Relaxed structures: P63/mmc V2AlC(0001) on P-6m2 WC(11-20)

2 cells of V2AlC(0001) on 1 of WC(11-20), with [11-20] along [0001]; the film is strained by +0.9% and −1.6% in the plane and +0.2% along its normal. The learned potential PET-MAD placed the film on the substrate, for up to three pairs of terminations. DFT then relaxed up to 6 Å on each side of the interface, with the rest of the substrate held and the rest of the film rigid, and the same atoms of each slab alone.

The strained slab of P63/mmc V2AlC(0001) alone (4 Al, 4 C and 8 V atoms), relaxed in r2SCAN+rVV10:
16
Lattice="2.8329 0 0 0 5.0315 0 0 0 24" pbc="T T F"
V 0.001 2.341 6.498
V 1.417 4.856 6.498
C 1.417 1.502 7.546
C 0.001 4.018 7.546
V 0.001 0.663 8.703
V 1.418 3.179 8.703
Al 0.001 2.318 10.875
Al 1.418 4.833 10.875
V 0.003 0.651 13.026
V 1.42 3.167 13.026
C 1.42 1.492 14.164
C 0.003 4.008 14.164
V 0.004 2.333 15.289
V 1.42 4.849 15.289
Al 0.006 0.658 17.495
Al 1.423 3.174 17.495
